Relaxed surfaces of TlSr2RhNb2O9 (P-3m1)

Miller indices refer to the conventional cell with roughly a = 5.6 Å, c = 6.9 Å. A slab's termination, or an adsorbate's site, needn't be the most stable one. Unless it was free, the lattice is the bulk crystal's, which may come from another functional.

A (10-12) slab (6 Nb, 27 O, 3 Rh, 6 Sr and 3 Tl atoms), relaxed in RPBE with the first 17 atoms held:
45
Lattice="5.7797 0 0 0 12.1969 0 0 0 23.9783" pbc="T T F"
O 1.445 6.035 10.559
O 4.335 6.035 10.559
O 0 1.2 11.032
Sr 2.89 1.293 11.049
Nb 0 7.424 11.095
O 1.387 8.733 11.574
O 4.393 8.733 11.574
Tl 0 3.981 11.989
O 2.89 3.981 11.989
Rh 2.89 10.079 11.989
O 1.387 11.425 12.404
O 4.393 11.425 12.404
Nb 0 0.537 12.883
Sr 2.89 6.668 12.929
O 0 6.761 12.947
O 1.445 1.926 13.419
O 4.335 1.926 13.419
O 2.971 10.678 6.912
O 2.756 5.419 8.244
Tl 2.991 8.063 8.372
Nb 2.858 11.687 8.369
Sr 0.113 5.451 8.526
O 1.235 0.391 8.683
O 4.265 0.662 8.764
Rh 5.774 1.943 9.212
O 5.771 8.014 9.25
O 4.446 3.453 9.44
O 1.522 3.266 9.538
Nb 2.922 4.626 9.947
O 2.908 10.591 9.956
Sr 0.001 10.604 10.207
Sr 0.001 9.554 13.771
Nb 2.922 3.335 14.031
O 2.908 9.567 14.022
O 1.522 4.695 14.44
O 4.446 4.508 14.538
O 5.771 12.144 14.729
Rh 5.774 6.018 14.766
O 4.265 7.299 15.214
O 1.235 7.57 15.295
Sr 0.113 2.51 15.452
Nb 2.858 8.471 15.609
Tl 2.991 12.095 15.606
O 2.756 2.542 15.734
O 2.971 9.48 17.066

A (10-12) slab (6 Nb, 27 O, 3 Rh, 6 Sr and 3 Tl atoms), relaxed in RPBE with the first 26 atoms held:
45
Lattice="5.7797 0 0 0 12.1969 0 0 0 23.9783" pbc="T T F"
O 2.971 10.678 5.662
O 2.756 5.419 6.994
Tl 2.991 8.063 7.122
Nb 2.858 11.687 7.119
Sr 0.113 5.451 7.276
O 1.235 0.391 7.433
O 4.265 0.662 7.514
Rh 5.774 1.943 7.962
O 5.771 8.014 8
O 4.446 3.453 8.19
O 1.522 3.266 8.288
Nb 2.922 4.626 8.697
O 2.908 10.591 8.706
Sr 0.001 10.604 8.957
O 1.445 6.035 9.309
O 4.335 6.035 9.309
O 0 1.2 9.782
Sr 2.89 1.293 9.799
Nb 0 7.424 9.845
O 1.387 8.733 10.324
O 4.393 8.733 10.324
Tl 0 3.981 10.739
O 2.89 3.981 10.739
Rh 2.89 10.079 10.739
O 1.387 11.425 11.154
O 4.393 11.425 11.154
Sr 2.862 6.47 11.477
Nb 0.002 0.532 11.764
O 0.025 6.776 11.778
O 4.3 1.889 12.217
O 1.394 1.957 12.166
Sr 5.764 9.477 12.503
Nb 2.911 3.314 12.834
O 2.867 9.536 12.764
O 1.545 4.699 13.214
O 4.463 4.442 13.323
Rh 5.743 5.998 13.565
O 0.017 12.144 13.565
O 4.151 7.17 13.926
O 1.097 7.614 14.16
Sr 0.116 2.544 14.268
Nb 2.805 8.401 14.321
Tl 2.982 11.99 14.435
O 2.699 2.515 14.517
O 3.028 9.435 15.754

A (10-12) slab with H added as an adsorbate (1 H, 6 Nb, 27 O, 3 Rh, 6 Sr and 3 Tl atoms, net moment 1 μB), relaxed in RPBE with the first 26 atoms held:
46
Lattice="5.7797 0 0 0 12.1969 0 0 0 23.9783" pbc="T T F"
O 2.971 10.678 5.662
O 2.756 5.419 6.994
Tl 2.991 8.063 7.122
Nb 2.858 11.687 7.119
Sr 0.113 5.451 7.276
O 1.235 0.391 7.433
O 4.265 0.662 7.514
Rh 5.774 1.943 7.962
O 5.771 8.014 8
O 4.446 3.453 8.19
O 1.522 3.266 8.288
Nb 2.922 4.626 8.697
O 2.908 10.591 8.706
Sr 0.001 10.604 8.957
O 1.445 6.035 9.309
O 4.335 6.035 9.309
O 0 1.2 9.782
Sr 2.89 1.293 9.799
Nb 0 7.424 9.845
O 1.387 8.733 10.324
O 4.393 8.733 10.324
Tl 0 3.981 10.739
O 2.89 3.981 10.739
Rh 2.89 10.079 10.739
O 1.387 11.425 11.154
O 4.393 11.425 11.154
Sr 2.884 6.624 11.455
O 5.755 6.793 11.708
Nb 0.003 0.468 11.795
O 1.467 1.9 12.259
O 4.316 1.924 12.253
Sr 5.775 9.302 12.539
Nb 2.886 3.38 12.653
O 2.909 9.447 12.756
O 1.439 4.502 13.242
O 4.268 4.582 13.246
O 5.775 12.097 13.571
Rh 0.017 5.929 13.735
O 1.49 7.26 14.13
Sr 5.747 2.639 14.206
O 4.539 7.477 14.256
Nb 2.926 8.403 14.396
Tl 2.839 11.913 14.516
O 2.947 2.598 14.761
H 2.91 3.389 15.326
O 2.805 9.56 15.771

A (10-12) slab with H added as an adsorbate (1 H, 6 Nb, 27 O, 3 Rh, 6 Sr and 3 Tl atoms, net moment 1 μB), relaxed in RPBE with the first 26 atoms held:
46
Lattice="5.7797 0 0 0 12.1969 0 0 0 23.9783" pbc="T T F"
O 2.971 10.678 5.662
O 2.756 5.419 6.994
Tl 2.991 8.063 7.122
Nb 2.858 11.687 7.119
Sr 0.113 5.451 7.276
O 1.235 0.391 7.433
O 4.265 0.662 7.514
Rh 5.774 1.943 7.962
O 5.771 8.014 8
O 4.446 3.453 8.19
O 1.522 3.266 8.288
Nb 2.922 4.626 8.697
O 2.908 10.591 8.706
Sr 0.001 10.604 8.957
O 1.445 6.035 9.309
O 4.335 6.035 9.309
O 0 1.2 9.782
Sr 2.89 1.293 9.799
Nb 0 7.424 9.845
O 1.387 8.733 10.324
O 4.393 8.733 10.324
Tl 0 3.981 10.739
O 2.89 3.981 10.739
Rh 2.89 10.079 10.739
O 1.387 11.425 11.154
O 4.393 11.425 11.154
Sr 2.884 6.524 11.419
O 5.738 6.859 11.745
Nb 0.008 0.542 11.783
O 1.409 1.925 12.175
O 4.321 1.893 12.255
Sr 0.002 9.445 12.419
Nb 2.908 3.377 12.828
O 2.924 9.375 12.811
O 1.497 4.651 13.223
O 4.372 4.521 13.321
O 0.03 12.105 13.565
Rh 5.772 5.951 13.75
Tl 2.905 0.02 14.129
Sr 0.1 2.661 14.255
O 4.299 7.278 14.308
O 1.323 7.45 14.287
Nb 2.878 8.387 14.431
O 2.704 2.509 14.52
O 2.929 9.476 16.076
H 3.666 9.462 16.703

A (10-12) slab with H added as an adsorbate (1 H, 6 Nb, 27 O, 3 Rh, 6 Sr and 3 Tl atoms, net moment 0.5 μB), relaxed in RPBE with the first 26 atoms held:
46
Lattice="5.7797 0 0 0 12.1969 0 0 0 23.9783" pbc="T T F"
O 2.971 10.678 5.662
O 2.756 5.419 6.994
Tl 2.991 8.063 7.122
Nb 2.858 11.687 7.119
Sr 0.113 5.451 7.276
O 1.235 0.391 7.433
O 4.265 0.662 7.514
Rh 5.774 1.943 7.962
O 5.771 8.014 8
O 4.446 3.453 8.19
O 1.522 3.266 8.288
Nb 2.922 4.626 8.697
O 2.908 10.591 8.706
Sr 0.001 10.604 8.957
O 1.445 6.035 9.309
O 4.335 6.035 9.309
O 0 1.2 9.782
Sr 2.89 1.293 9.799
Nb 0 7.424 9.845
O 1.387 8.733 10.324
O 4.393 8.733 10.324
Tl 0 3.981 10.739
O 2.89 3.981 10.739
Rh 2.89 10.079 10.739
O 1.387 11.425 11.154
O 4.393 11.425 11.154
Sr 2.87 6.45 11.512
O 5.72 6.768 11.713
Nb 0.03 0.48 11.846
O 1.418 1.9 12.185
O 4.332 1.917 12.303
Sr 5.762 9.327 12.512
Nb 2.925 3.273 12.812
O 2.926 9.488 12.765
O 1.385 4.606 13.078
O 4.307 4.6 13.244
O 0.033 12.046 13.589
Rh 0.005 5.932 13.717
O 1.442 7.3 14.058
O 4.49 7.421 14.225
Sr 0.115 2.788 14.321
Nb 2.908 8.407 14.371
O 2.672 2.608 14.538
Tl 2.9 11.993 14.539
H 0.063 5.385 15.191
O 2.804 9.522 15.766
